Relaxed surfaces of CsTe2Rh8Al4Be2 (P4/mmm)

Miller indices refer to the conventional cell with roughly a = 4.1 Å, c = 17.1 Å. A slab's termination, or an adsorbate's site, needn't be the most stable one. Unless it was free, the lattice is the bulk crystal's, which may come from another functional.

A (001) slab with Al4Be2Rh8Te2 beyond the crystal's formula (Al8Be4CsRh16Te4), relaxed in r2SCAN:
33
Lattice="4.1001 0 0 0 4.1001 0 0 0 45.5645" pbc="T T F"
Te 2.05 2.05 8.177
Rh 2.05 0 9.854
Rh 0 2.05 9.854
Al 0 0 11.322
Al 2.05 2.05 11.418
Rh 2.05 0 12.883
Rh 0 2.05 12.883
Be 0 0 14.226
Be 2.05 2.05 14.235
Rh 2.05 0 15.589
Rh 0 2.05 15.589
Al 2.05 2.05 17.05
Al 0 0 17.128
Rh 2.05 0 18.605
Rh 0 2.05 18.605
Te 2.05 2.05 20.289
Cs 0 0 22.782
Te 2.05 2.05 25.275
Rh 2.05 0 26.959
Rh 0 2.05 26.959
Al 0 0 28.436
Al 2.05 2.05 28.515
Rh 2.05 0 29.975
Rh 0 2.05 29.975
Be 0 0 31.339
Be 2.05 2.05 31.33
Rh 2.05 0 32.681
Rh 0 2.05 32.681
Al 2.05 2.05 34.147
Al 0 0 34.243
Rh 2.05 0 35.711
Rh 0 2.05 35.711
Te 2.05 2.05 37.387
